Relaxed surfaces of Ba4Cs2Ag20Au3 (R3m)

Miller indices refer to the conventional cell with roughly a = 5.7 Å, c = 74.0 Å. A slab's termination, or an adsorbate's site, needn't be the most stable one. Unless it was free, the lattice is the bulk crystal's, which may come from another functional.

A (0001) slab (20 Ag, 3 Au, 4 Ba and 2 Cs atoms), relaxed in r2SCAN+rVV10 with the first 21 atoms held:
29
Lattice="5.7414 0 0 -2.8707 4.9722 0 0 0 39.2891" pbc="T T F"
Ag 0 0 12.838
Ba 2.871 1.657 12.753
Ag 0 3.315 12.836
Ag 0 1.658 15.126
Ag -1.435 4.143 15.126
Ag 1.435 4.143 15.126
Ag 0 0 17.427
Ba 2.871 1.657 17.444
Ag 0 3.315 17.428
Ag 0 1.657 19.73
Ag -1.435 4.144 19.73
Ag 1.435 4.144 19.73
Ag 0 0 22.032
Ba 2.871 1.657 22.044
Ag 0 3.315 22.033
Ag 0 1.656 24.333
Ag -1.436 4.144 24.333
Ag 1.436 4.144 24.333
Ag 0 0 26.602
Ag 0 3.315 26.598
Ba 2.871 1.657 26.87
Cs 2.871 1.657 8.082
Ag 0 1.657 10.544
Ag -1.436 4.144 10.544
Ag 1.436 4.144 10.544
Au 0 1.658 28.918
Au -1.435 4.143 28.918
Au 1.435 4.143 28.918
Cs 2.871 1.657 31.245

A (02-21) slab (100 Ag, 15 Au, 20 Ba and 10 Cs atoms), relaxed in r2SCAN+rVV10 with the first 45 atoms held:
145
Lattice="5.7414 0 0 -2.8707 49.2783 0 0 0 28.4379" pbc="T T F"
Au 0 9.024 12.042
Au -1.437 33.663 12.045
Au 1.437 33.663 12.045
Cs 2.871 11.192 12.117
Ag 2.871 17.55 12.331
Ag 2.871 22.14 12.486
Ag 2.871 26.742 12.64
Ag 2.871 31.304 12.794
Ag 2.871 42.164 13.159
Ag 2.871 46.75 13.314
Ag 0 2.074 13.469
Ag 0 6.642 13.622
Cs 0 12.851 13.831
Ag 2.871 15.196 13.911
Ag -1.436 39.835 13.91
Ag 1.436 39.835 13.91
Ba 0 17.412 13.985
Ag 2.871 19.783 14.064
Ba 0 22.099 14.142
Ag -1.435 44.422 14.065
Ag 1.435 44.422 14.065
Ag 2.871 24.385 14.219
Ag -1.435 49.024 14.219
Ag 1.435 49.024 14.219
Ba 0 26.697 14.297
Ag 1.434 4.346 14.374
Ag 4.307 4.346 14.374
Ag 2.871 28.985 14.375
Au 1.437 8.94 14.53
Au 4.304 8.94 14.53
Ba 0 31.521 14.46
Au 2.871 33.579 14.527
Cs 0 35.747 14.602
Ag 0 42.105 14.816
Ag 0 46.695 14.97
Ag 2.871 2.02 15.125
Ag 2.871 6.581 15.279
Ag 2.871 17.441 15.644
Ag 2.871 22.027 15.798
Ag 2.871 26.63 15.953
Ag 2.871 31.197 16.107
Cs 2.871 37.407 16.316
Ag 1.436 15.112 16.394
Ag 4.305 15.112 16.394
Ag 0 39.751 16.396
Cs 2.871 12.332 8.271
Cs 2.871 36.273 8.339
Ag 0 42.283 8.301
Ag 0 46.895 8.449
Ag 2.871 2.196 8.591
Ag 2.871 6.783 8.731
Ba 2.871 17.409 8.886
Ba 2.871 22.219 9.009
Ag 0 15.212 9.099
Ag 0 19.901 9.134
Ag -1.395 39.974 9.101
Ag 1.395 39.974 9.101
Ag -1.397 44.571 9.109
Ag 1.397 44.571 9.109
Ba 2.871 26.929 9.158
Ag 0 24.545 9.285
Ag -1.403 49.165 9.269
Ag 1.403 49.165 9.269
Ag 1.474 4.467 9.397
Ag 4.267 4.467 9.397
Ba 2.871 31.915 9.404
Ag 0 29.181 9.454
Ag 2.871 42.273 9.548
Au 0 33.855 9.588
Au 1.487 9.037 9.695
Au 4.254 9.037 9.695
Ag 2.871 46.847 9.737
Ag 0 2.168 9.899
Ag 0 6.712 9.964
Ag 0 17.559 10.692
Ag 0 22.181 10.841
Ag 0 26.804 10.987
Ag 0 31.392 11.157
Cs 0 37.235 11.229
Ag 1.458 15.248 11.457
Ag 4.283 15.248 11.457
Ag 1.452 19.853 11.542
Ag 4.289 19.853 11.542
Ag 2.871 39.904 11.47
Ba 0 42.091 11.462
Ag 2.871 44.486 11.543
Ba 0 46.804 11.615
Ag 1.454 24.468 11.696
Ag 4.287 24.468 11.696
Ag 2.871 49.102 11.707
Ba 2.871 2.145 11.766
Ag 0 4.445 11.843
Ba 2.871 6.933 11.918
Ag -1.445 29.08 11.87
Ag 1.445 29.08 11.87
Ba 2.871 41.98 16.522
Ag 1.45 19.683 16.584
Ag 4.291 19.683 16.584
Ag 0 44.332 16.586
Ag 1.454 24.295 16.742
Ag 4.287 24.295 16.742
Ba 2.871 46.657 16.67
Ag 0 48.951 16.731
Ba 0 1.998 16.828
Ag 2.871 4.284 16.905
Au 2.871 8.909 16.924
Ag -1.452 28.903 16.885
Ag 1.452 28.903 16.885
Ba 0 6.81 16.967
Au -1.455 33.522 17.018
Au 1.455 33.522 17.018
Cs 0 11.323 17.174
Ag 0 17.347 17.304
Ag 0 21.959 17.446
Ag 0 26.577 17.598
Ag 0 31.155 17.705
Ag 0 42.022 18.438
Ag 0 46.592 18.538
Ag 2.871 1.91 18.704
Ag 0 14.867 18.781
Ag -1.473 39.709 18.773
Ag 1.473 39.709 18.773
Ag 2.871 6.451 18.92
Ag 0 19.576 18.994
Ag -1.471 44.286 19.03
Ag 1.471 44.286 19.03
Ba 2.871 17.03 19.081
Ag 0 24.21 19.154
Ag -1.468 48.871 19.168
Ag 1.468 48.871 19.168
Ag 1.394 4.177 19.341
Ag 4.347 4.177 19.341
Au 1.374 8.76 19.259
Au 4.367 8.76 19.259
Ba 2.871 21.866 19.275
Ag 0 28.835 19.299
Ba 2.871 26.562 19.441
Au 0 33.36 19.461
Ba 2.871 31.46 19.553
Ag 2.871 41.959 19.692
Ag 2.871 46.558 19.839
Ag 0 1.855 19.999
Cs 2.871 35.828 20.009
Ag 0 6.456 20.145
Cs 2.871 11.88 20.306

A (10-11) slab (60 Ag, 9 Au, 12 Ba and 6 Cs atoms), relaxed in r2SCAN+rVV10 with the first 35 atoms held:
87
Lattice="5.7414 0 0 -2.8707 24.6809 0 0 0 31.1061" pbc="T T F"
Ba 2.871 23.064 12.53
Ag 0 20.751 12.684
Ba 2.871 18.384 12.845
Ag 0 16.172 12.994
Cs 2.871 13.831 13.151
Ag 2.871 7.632 13.568
Ag 2.871 3.072 13.875
Au 1.434 10.01 14.24
Au 4.308 10.01 14.24
Ag 0 23.159 14.184
Ag 1.436 5.424 14.547
Ag 4.305 5.424 14.547
Ag 0 18.58 14.492
Ag 1.435 0.831 14.856
Ag 4.306 0.831 14.856
Ag 0 7.739 15.222
Ag -1.436 20.918 15.166
Ag 1.436 20.918 15.166
Ag 0 3.185 15.529
Ag -1.435 16.339 15.473
Ag 1.435 16.339 15.473
Ag 2.871 23.271 15.838
Ag 2.871 18.689 16.146
Cs 2.871 12.341 16.573
Au 0 10.177 16.717
Ba 2.871 8.122 16.857
Ag 0 5.591 17.029
Ba 2.871 3.306 17.182
Ag 0 0.998 17.337
Ba 0 23.398 17.49
Ag 2.871 21.085 17.645
Ba 0 18.718 17.805
Ag 2.871 16.506 17.955
Cs 0 14.165 18.112
Ag 0 7.966 18.529
Cs 2.87 7.234 6.674
Ag 0 7.274 8.779
Ag 0 2.735 8.988
Ag 2.871 22.862 9.348
Au 1.413 9.552 9.477
Au 4.329 9.552 9.477
Ag 1.406 5.061 9.607
Ag 4.336 5.061 9.607
Ag 2.871 18.32 9.645
Ag 1.399 0.508 9.916
Ag 4.342 0.508 9.916
Cs 0 12.7 10.08
Ag -1.47 20.642 10.249
Ag 1.47 20.642 10.249
Ag 2.871 2.82 10.307
Ag 2.871 7.325 10.262
Ag -1.482 16.117 10.639
Ag 1.482 16.117 10.639
Ag 0 22.953 10.665
Ag 0 18.412 10.929
Au 2.871 9.964 11.837
Ba 0.001 7.914 11.923
Ag 2.871 5.213 12.068
Ba 0 2.962 12.166
Ag 2.871 0.672 12.351
Ag 0 3.418 18.924
Au 1.422 10.369 19.174
Au 4.319 10.368 19.174
Ag 2.87 23.5 19.229
Ag 1.422 5.776 19.537
Ag 4.319 5.775 19.536
Ag 2.87 18.939 19.532
Ag 1.418 1.171 19.863
Ag 4.323 1.171 19.864
Ag 2.871 8.095 20.133
Ag -1.452 21.262 20.177
Ag 1.451 21.262 20.176
Ag -1.443 16.678 20.383
Ag 1.443 16.679 20.383
Ag 2.871 3.53 20.482
Ag -0.001 23.605 20.801
Ag -0.001 19.026 21.082
Au 2.87 10.487 21.623
Ag 2.871 5.953 21.95
Ba 0 8.627 21.91
Cs -0.007 13.061 22.084
Ag 2.87 1.338 22.277
Ba 0 3.724 22.334
Ag 0 21.391 22.593
Ba 2.87 23.693 22.652
Ag -0.001 16.833 22.767
Ba 2.87 18.912 22.939

A (01-12) slab (60 Ag, 9 Au, 12 Ba and 6 Cs atoms), relaxed in r2SCAN+rVV10 with the first 34 atoms held:
87
Lattice="5.7414 0 0 0 24.8473 0 0 0 30.858" pbc="T T F"
Ag 2.871 5.697 12.391
Ag 2.871 18.954 12.503
Ba 0 21.251 12.813
Ag 2.871 23.517 13.118
Ba 0 0.963 13.426
Ag 2.871 3.231 13.733
Ag 2.871 16.466 13.841
Ba 0 5.746 14.07
Au 2.871 7.788 14.343
Ag 1.436 14.074 14.355
Ag 4.305 14.074 14.355
Ag 2.871 21.014 14.453
Cs 0 9.937 14.634
Ag 1.435 18.622 14.968
Ag 4.307 18.622 14.968
Ag 2.871 0.73 15.067
Ag 0 16.242 15.483
Ag 1.435 23.186 15.581
Ag 4.306 23.186 15.581
Ag 2.871 5.259 15.677
Ag 0 20.794 16.096
Ag 1.436 2.9 16.195
Ag 4.305 2.9 16.195
Cs 2.871 11.417 16.506
Ag 0 0.51 16.71
Au 1.434 7.456 16.81
Au 4.308 7.456 16.81
Ag 0 13.742 16.82
Ba 2.871 15.939 17.115
Ag 0 5.033 17.319
Ag 0 18.291 17.43
Ba 2.871 20.588 17.74
Ag 0 22.854 18.045
Ba 2.871 0.299 18.354
Ba 2.871 1.567 8.315
Ag 0 24.235 8.304
Cs 2.871 11.12 8.481
Ag 0 3.94 8.848
Ag 0 17.12 9.025
Ba 2.871 6.649 9.107
Au 0 8.593 9.505
Ag 1.393 14.734 9.589
Ag 4.349 14.734 9.589
Ag 0 21.693 9.581
Ag 0 1.443 10.142
Ag 1.393 19.315 10.083
Ag 4.349 19.315 10.083
Ag 2.871 16.98 10.267
Ag 1.43 23.879 10.684
Ag 4.311 23.879 10.684
Ag 0 5.98 10.773
Ag 2.871 21.504 10.949
Ag 1.445 3.601 11.238
Ag 4.296 3.601 11.238
Cs 0 11.791 11.443
Ag 2.871 1.216 11.709
Au 1.46 8.149 11.903
Au 4.281 8.149 11.903
Ag 2.871 14.408 11.931
Ba 0 16.591 12.138
Ag 0 2.568 18.713
Ag 0 15.76 18.815
Ba 2.871 5.037 19.037
Au 0 7.154 19.194
Ag 1.417 13.361 19.254
Ag 4.324 13.361 19.254
Ag 0 20.294 19.409
Cs 2.871 9.512 19.652
Ag 1.42 17.889 19.925
Ag 4.321 17.889 19.925
Ag 0 24.812 20.247
Ag 2.871 15.494 20.418
Ag 1.45 22.433 20.513
Ag 4.291 22.433 20.513
Ag 0 4.475 20.97
Ag 2.871 20.079 20.974
Ag 1.479 2.163 21.114
Ag 4.263 2.163 21.114
Au 1.499 6.751 21.492
Au 4.242 6.751 21.492
Ag 2.871 24.62 21.49
Ag 2.871 12.888 21.594
Ag 2.871 4.358 22.147
Ba 0 15.03 22.144
Ag 2.871 17.597 22.315
Ba 0 19.828 22.69
Cs 0 9.789 22.772

A (02-21) slab (100 Ag, 15 Au, 20 Ba and 10 Cs atoms), relaxed in r2SCAN+rVV10 with the first 61 atoms held:
145
Lattice="5.7414 0 0 -2.8707 49.2783 0 0 0 30.1738" pbc="T T F"
Ag 2.871 46.863 12.486
Ag 0 2.187 12.64
Ag 0 6.748 12.794
Ag 0 17.608 13.159
Ag 0 22.194 13.314
Ag 0 26.797 13.469
Ag 0 31.364 13.622
Cs 0 37.574 13.831
Ag 1.435 15.28 13.91
Ag 4.307 15.28 13.91
Ag 2.871 39.919 13.911
Ba 0 42.134 13.985
Ag 1.436 19.867 14.065
Ag 4.305 19.867 14.065
Ag 2.871 44.506 14.064
Ba 0 46.822 14.142
Ag 1.435 24.468 14.219
Ag 4.306 24.468 14.219
Ag 2.871 49.108 14.219
Ba 2.871 2.141 14.297
Ag 0 4.429 14.375
Ag -1.434 29.069 14.374
Ag 1.434 29.069 14.374
Ba 2.871 6.965 14.46
Au 0 9.024 14.527
Au -1.437 33.663 14.53
Au 1.437 33.663 14.53
Cs 2.871 11.192 14.602
Ag 2.871 17.55 14.816
Ag 2.871 22.14 14.97
Ag 2.871 26.742 15.125
Ag 2.871 31.304 15.279
Ag 2.871 42.164 15.644
Ag 2.871 46.75 15.798
Ag 0 2.074 15.953
Ag 0 6.642 16.107
Cs 0 12.851 16.316
Ag 2.871 15.196 16.396
Ag -1.436 39.835 16.394
Ag 1.436 39.835 16.394
Ba 0 17.412 16.469
Ag 2.871 19.783 16.548
Ag -1.435 44.422 16.55
Ag 1.435 44.422 16.55
Ba 0 22.099 16.627
Ag 2.871 24.385 16.704
Ag -1.435 49.024 16.704
Ag 1.435 49.024 16.704
Ba 0 26.697 16.782
Ag 1.434 4.346 16.858
Ag 4.307 4.346 16.858
Ag 2.871 28.985 16.86
Ba 0 31.521 16.944
Au 1.437 8.94 17.014
Au 4.304 8.94 17.014
Au 2.871 33.579 17.012
Cs 0 35.747 17.086
Ag 0 42.105 17.3
Ag 0 46.695 17.455
Ag 2.871 2.02 17.61
Ag 2.871 6.581 17.763
Cs -0.005 11.889 8.273
Ag 2.871 17.784 8.292
Ag 2.871 22.409 8.455
Ag 2.871 27.062 8.643
Ag 1.479 15.468 9.093
Ag 4.262 15.468 9.093
Ag 1.474 20.077 9.103
Ag 4.267 20.077 9.103
Ag 1.472 24.698 9.254
Ag 4.269 24.698 9.254
Ba 0.002 7.568 9.517
Ag 0 17.77 9.524
Ag -1.487 29.327 9.555
Ag 1.487 29.327 9.555
Au 2.869 9.331 9.66
Ag 0 22.361 9.73
Ag 0 26.971 9.891
Ag 0 31.575 10.376
Ag 0 42.361 10.817
Cs 2.871 35.995 10.946
Ag 0 46.948 10.987
Ag 2.87 2.247 11.144
Ag 2.874 6.839 11.21
Cs 2.867 12.73 11.244
Ba 2.871 17.573 11.446
Ag 0 15.387 11.457
Ag 0 19.95 11.535
Ag -1.401 40.055 11.543
Ag 1.401 40.056 11.543
Ba 2.871 22.293 11.608
Ag -1.404 44.634 11.621
Ag 1.404 44.634 11.621
Ag 0 24.569 11.693
Ba 2.871 26.884 11.771
Ag -1.415 49.205 11.786
Ag 1.415 49.205 11.786
Ag 1.45 4.532 11.883
Ag 4.292 4.531 11.883
Ag 0 29.143 11.905
Ba 2.871 31.756 11.911
Au 1.422 9.166 12.089
Au 4.334 9.171 12.08
Au 0 33.729 12.081
Ag 2.871 42.332 12.116
Ag 2.871 17.417 18.19
Ag 2.871 21.986 18.362
Ag 2.871 26.58 18.521
Ag 0 39.605 18.763
Ag 1.458 15.061 18.859
Ag 4.284 15.061 18.858
Ag 2.871 31.131 18.896
Ba 2.871 41.785 19.043
Ag 0 44.327 18.99
Ag 1.448 19.652 19.08
Ag 4.294 19.652 19.079
Ag 0 48.956 19.148
Ag 1.458 24.251 19.245
Ag 4.283 24.251 19.246
Ag 2.871 4.27 19.318
Ag -1.415 28.846 19.305
Ag 1.415 28.846 19.305
Ba 2.871 46.621 19.255
Ba 0 2.024 19.44
Au 2.87 8.921 19.398
Au -1.374 33.409 19.359
Au 1.374 33.408 19.359
Ba 0 6.82 19.483
Cs -0.001 11.277 19.639
Ag 0 17.298 19.785
Ag 0 21.921 19.955
Ag 0 26.502 20.087
Cs 2.871 36.682 20.121
Ag 0 31.116 20.236
Ag 2.87 6.412 21.009
Ag 0 14.812 21.228
Ag 0 19.527 21.488
Ba 2.871 16.997 21.567
Au 1.361 8.731 21.713
Au 4.379 8.731 21.714
Ag 0 24.18 21.666
Ag 0 28.725 21.722
Ba 2.871 21.842 21.788
Ba 2.871 26.636 21.924
Cs 2.87 11.891 22.65

A (02-27) slab (100 Ag, 15 Au, 20 Ba and 10 Cs atoms), relaxed in r2SCAN+rVV10 with the first 56 atoms held:
145
Lattice="5.7414 0 0 2.8707 50.5985 0 0 0 28.2672" pbc="T T F"
Ag 5.741 3.336 11.979
Ag 4.305 28.636 11.977
Ag 7.178 28.636 11.977
Ag 2.871 46.833 12.007
Ag 5.741 19.104 12.285
Ag 5.741 26.208 12.257
Ag 4.307 44.403 12.287
Ag 7.176 44.403 12.287
Ba 2.871 5.806 12.559
Ag 5.741 41.984 12.568
Ba 2.871 21.36 12.818
Au 5.741 7.812 13.03
Au 4.308 33.11 13.032
Au 7.175 33.11 13.032
Ag 5.741 0.717 13.063
Cs 2.871 37.082 13.116
Ag 5.741 23.586 13.342
Ag 5.741 30.65 13.303
Ag 4.306 48.885 13.342
Ag 7.177 48.885 13.342
Ag 5.741 16.497 13.375
Cs 2.871 9.922 13.529
Ag 5.741 46.454 13.621
Ag 1.435 14.067 13.653
Ag 4.307 14.067 13.653
Ag 5.741 39.366 13.655
Ba 2.871 25.838 13.872
Ag 5.741 5.165 14.111
Ba 2.871 41.524 14.162
Ag 1.434 2.767 14.397
Ag 4.307 2.767 14.397
Ag 5.741 20.964 14.427
Ag 5.741 28.066 14.398
Ag 2.871 0.338 14.677
Ag 1.436 18.534 14.707
Ag 4.305 18.534 14.707
Ag 5.741 43.834 14.705
Ag 2.871 16.115 14.988
Ba 2.871 30.535 14.979
Ba 2.871 46.089 15.237
Au 5.741 32.541 15.45
Au 1.437 7.241 15.452
Au 4.304 7.241 15.452
Cs 5.741 11.213 15.536
Ag 5.741 25.446 15.483
Ag 2.871 4.781 15.723
Ag 1.435 23.016 15.762
Ag 4.306 23.016 15.762
Ag 5.741 41.227 15.795
Ag 5.741 48.315 15.762
Cs 2.871 34.652 15.949
Ag 2.871 20.585 16.041
Ag 2.871 13.496 16.074
Ag 4.307 38.796 16.073
Ag 7.176 38.796 16.073
Ba 2.871 50.567 16.292
Cs 5.741 7.136 7.099
Cs 5.741 37.693 7.531
Ag 2.871 1.762 8.339
Au 2.871 8.777 8.282
Au 4.372 34.155 8.435
Au 7.11 34.155 8.435
Ag 2.871 31.741 8.489
Ag 2.871 24.787 8.591
Ag 4.353 49.944 8.615
Ag 7.13 49.944 8.615
Ag 2.871 17.674 8.677
Ba 5.741 26.9 8.822
Ag 2.871 40.325 8.926
Ag 2.871 47.524 8.867
Ag 1.478 15.271 9.02
Ag 4.263 15.271 9.02
Ba 5.741 42.536 9.13
Ag 2.871 6.219 9.344
Ag 5.741 1.511 9.575
Ag 1.471 3.857 9.573
Ag 4.27 3.857 9.573
Ag 2.871 22.143 9.625
Ag 2.871 29.245 9.583
Cs 2.871 11.883 9.814
Ag 5.741 17.409 9.913
Ag 1.482 19.74 9.939
Ag 4.259 19.74 9.939
Ag 2.871 44.949 9.872
Ba 5.741 31.677 10.063
Ba 5.741 47.152 10.26
Ag 2.871 26.64 10.611
Ag 5.741 5.91 10.706
Au 1.458 8.293 10.704
Au 4.283 8.293 10.704
Au 2.871 33.71 10.723
Ag 1.443 24.199 10.94
Ag 4.298 24.199 10.94
Ag 2.871 42.352 10.906
Ag 2.871 49.476 10.943
Ag 5.741 21.821 11.004
Cs 5.741 35.933 11.083
Ag 5.741 14.62 11.286
Ag 4.327 39.929 11.252
Ag 7.156 39.929 11.252
Ba 2.871 1.081 11.418
Ba 2.871 16.764 11.722
Ag 2.871 31.022 11.755
Ag 5.741 29.856 16.49
Ba 5.741 15.639 16.616
Ag 2.871 2.162 16.805
Ag 4.325 27.459 16.862
Ag 7.157 27.459 16.862
Ag 5.741 45.668 16.871
Ag 2.871 17.918 17.108
Ag 2.871 25.044 17.148
Ag 4.327 43.226 17.167
Ag 7.156 43.226 17.167
Ag 2.871 40.812 17.417
Ba 5.741 4.635 17.501
Au 2.871 6.558 17.827
Ba 5.741 20.232 17.754
Au 4.287 31.888 17.818
Au 7.196 31.888 17.818
Ag 2.871 29.515 18.134
Ag 2.871 22.441 18.17
Ag 4.288 47.702 18.195
Ag 7.194 47.702 18.195
Ag 5.741 50.082 18.157
Ag 1.398 12.981 18.4
Ag 4.344 12.981 18.4
Ag 2.871 38.12 18.368
Ag 2.871 45.312 18.411
Ag 2.871 15.312 18.502
Ag 2.871 4.056 18.942
Cs 5.741 8.799 18.89
Ba 5.741 24.665 18.918
Cs 5.741 35.171 18.985
Ag 1.386 1.663 19.12
Ag 4.355 1.663 19.12
Ba 5.741 40.249 19.104
Ag 2.871 19.88 19.187
Ag 2.871 26.969 19.222
Ag 1.387 17.466 19.437
Ag 4.354 17.466 19.437
Ag 2.871 49.829 19.361
Ag 2.871 42.723 19.518
Ag 5.741 15.046 19.712
Ba 5.741 29.371 19.746
Ba 5.741 44.947 20.105

A (11-20) slab (80 Ag, 12 Au, 16 Ba and 8 Cs atoms), relaxed in r2SCAN+rVV10 with the first 48 atoms held:
116
Lattice="9.9443 0 0 3.3148 24.6252 0 0 0 27.866" pbc="T T F"
Ag 3.315 2.298 12.498
Ag 6.63 2.3 12.498
Ba 9.944 2.31 12.498
Ag 4.971 4.599 12.498
Ag 3.315 6.868 12.498
Ag 6.63 6.864 12.498
Ba 9.944 7.136 12.498
Au 4.974 9.196 12.498
Cs 9.944 11.365 12.498
Cs 3.315 13.081 12.498
Ag 8.286 15.428 12.498
Ba 3.315 17.645 12.498
Ag 6.63 17.73 12.498
Ag 9.944 17.727 12.498
Ag 8.288 20.018 12.498
Ba 3.315 22.335 12.498
Ag 6.63 22.319 12.498
Ag 9.944 22.32 12.498
Ag 8.287 24.622 12.498
Ag 2.487 4.599 13.932
Ag 7.459 4.599 13.934
Au 2.485 9.196 13.935
Au 7.457 9.196 13.931
Ag 5.801 15.428 13.932
Ag 10.773 15.428 13.934
Ag 5.8 20.018 13.934
Ag 10.773 20.018 13.932
Ag 5.801 24.622 13.933
Ag 10.773 24.622 13.933
Ag 1.657 2.3 15.368
Ba 4.972 2.31 15.368
Ag 8.287 2.298 15.368
Ag 9.943 4.599 15.368
Ag 1.657 6.864 15.368
Ag 8.287 6.868 15.368
Ba 4.972 7.136 15.368
Au 9.946 9.196 15.368
Cs 4.972 11.365 15.368
Cs 8.287 13.081 15.368
Ag 3.314 15.428 15.368
Ba 8.287 17.645 15.368
Ag 4.972 17.727 15.368
Ag 11.602 17.73 15.368
Ag 3.316 20.018 15.368
Ag 4.972 22.32 15.368
Ba 8.287 22.335 15.368
Ag 11.602 22.319 15.368
Ag 3.315 24.622 15.368
Ag 7.384 0.002 8.359
Ag 7.395 4.647 8.355
Au 7.13 9.327 8.423
Ag 5.876 19.978 8.355
Ag 5.722 15.189 8.46
Cs 4.178 11.484 8.699
Cs 8.584 12.563 8.863
Ba 8.291 22.282 9.445
Ba 4.99 2.352 9.474
Ag 8.432 6.962 9.458
Ba 5.038 7.188 9.518
Ba 8.21 17.526 9.492
Ag 4.816 17.671 9.512
Ag 8.414 2.316 9.562
Ag 9.962 4.635 9.685
Ag 1.581 6.897 9.698
Ag 11.673 17.72 9.733
Ag 3.291 20.004 9.678
Ag 4.878 22.309 9.666
Ag 11.7 22.309 9.664
Ag 3.338 24.619 9.692
Ag 1.546 2.31 9.765
Ag 3.251 15.406 9.804
Au 9.979 9.194 9.94
Ag 2.512 4.617 11.026
Ag 10.732 20.024 11.012
Ag 5.842 24.602 11.008
Ag 7.449 0.013 11.076
Ag 7.461 4.626 11.069
Au 2.568 9.172 11.058
Au 7.44 9.184 11.139
Ag 5.824 15.432 11.136
Ag 10.754 15.428 11.111
Ag 5.804 19.981 11.072
Au 2.468 9.184 16.727
Ag 10.796 15.432 16.73
Ag 2.477 0.013 16.79
Ag 2.488 4.626 16.797
Ag 7.484 4.617 16.84
Au 7.54 9.172 16.808
Ag 5.782 15.428 16.755
Ag 10.776 19.981 16.794
Ag 5.759 20.024 16.854
Ag 10.814 24.602 16.858
Au 5.007 9.194 17.926
Ag 6.518 2.31 18.101
Ag 8.223 15.406 18.062
Ag 6.701 17.72 18.133
Ag 4.99 4.635 18.181
Ag 6.553 6.897 18.168
Ag 8.264 20.004 18.188
Ag 6.728 22.309 18.202
Ag 9.85 22.309 18.2
Ag 8.31 24.619 18.174
Ag 3.442 2.316 18.304
Ba 10.01 7.188 18.348
Ba 9.962 2.352 18.392
Ag 3.459 6.962 18.408
Ba 3.238 17.526 18.374
Ag 9.788 17.671 18.354
Ba 3.318 22.282 18.421
Cs 3.611 12.563 19.003
Cs 9.151 11.484 19.167
Au 2.158 9.327 19.443
Ag 10.694 15.189 19.406
Ag 2.412 0.002 19.507
Ag 2.422 4.647 19.511
Ag 10.848 19.978 19.511

A (01-15) slab (60 Ag, 9 Au, 12 Ba and 6 Cs atoms), relaxed in r2SCAN+rVV10 with the first 29 atoms held:
87
Lattice="5.7414 0 0 2.8707 25.9822 0 0 0 29.9408" pbc="T T F"
Ag 2.871 21.221 12.902
Ag 5.741 2.276 13.522
Au 1.434 4.751 13.481
Au 4.308 4.751 13.481
Ba 5.741 23.414 13.64
Ag 2.871 18.51 13.739
Ag 5.741 13.629 13.845
Ag 4.307 16.065 13.791
Ag 7.176 16.065 13.791
Cs 2.871 8.698 13.934
Ag 2.871 25.583 14.371
Ag 5.741 10.921 14.683
Ba 2.871 2.006 15.18
Ag 2.871 22.874 15.207
Ag 5.741 17.982 15.31
Ag 4.306 20.428 15.259
Ag 7.177 20.428 15.259
Ba 2.871 13.023 15.39
Au 5.741 3.959 15.835
Ag 5.741 15.272 16.146
Cs 2.871 6.014 16.528
Ag 5.741 1.224 16.665
Ag 4.305 24.791 16.726
Ag 7.178 24.791 16.726
Ag 5.741 22.347 16.779
Ba 2.871 17.468 16.886
Ag 1.435 10.129 17.038
Ag 4.307 10.129 17.038
Ag 5.741 12.575 16.988
Ag 5.741 22.814 8.279
Cs 5.741 9.96 8.489
Ba 2.871 24.918 8.673
Ag 2.871 3.806 8.815
Au 1.366 6.216 9.002
Au 4.375 6.216 9.002
Ag 5.741 20.062 9.032
Ag 2.871 15.173 9.197
Ag 4.361 17.602 9.19
Ag 7.122 17.602 9.19
Ag 2.871 1.218 9.67
Ag 2.871 12.53 10.047
Ag 2.871 19.667 10.328
Ba 5.741 3.58 10.378
Ba 5.741 14.57 10.538
Ag 5.741 24.499 10.451
Ag 4.316 22.023 10.56
Ag 7.166 22.023 10.56
Au 2.871 5.536 11.228
Ag 2.871 16.898 11.455
Cs 5.741 7.724 11.803
Ag 1.416 0.391 11.976
Ag 4.325 0.391 11.976
Ag 2.871 2.775 12.015
Ag 2.871 23.957 11.989
Ba 5.741 19.052 12.104
Ag 1.417 11.699 12.309
Ag 4.325 11.699 12.309
Ag 2.871 14.16 12.308
Ag 5.741 19.664 17.666
Ag 2.871 0.692 18.16
Au 1.415 3.176 18.22
Au 4.326 3.176 18.22
Ba 2.871 21.811 18.405
Ag 2.871 12.077 18.514
Ag 4.328 14.483 18.526
Ag 7.155 14.483 18.526
Ag 5.741 16.926 18.49
Cs 5.741 6.874 18.804
Ag 5.741 23.967 19.067
Ag 2.871 9.361 19.327
Ba 5.741 0.346 19.957
Ag 2.871 16.402 20.029
Ag 4.286 18.801 20.012
Ag 7.197 18.801 20.012
Ba 5.741 11.432 20.168
Ag 5.741 21.168 20.225
Au 2.871 2.245 20.468
Ag 2.871 13.728 20.843
Ag 4.255 23.262 21.334
Ag 7.228 23.262 21.334
Ag 2.871 20.81 21.394
Ag 5.741 25.653 21.374
Ag 1.386 8.703 21.604
Ag 4.355 8.703 21.604
Ag 2.871 11.109 21.648
Ba 5.741 15.88 21.661
Cs 5.741 4.207 21.887
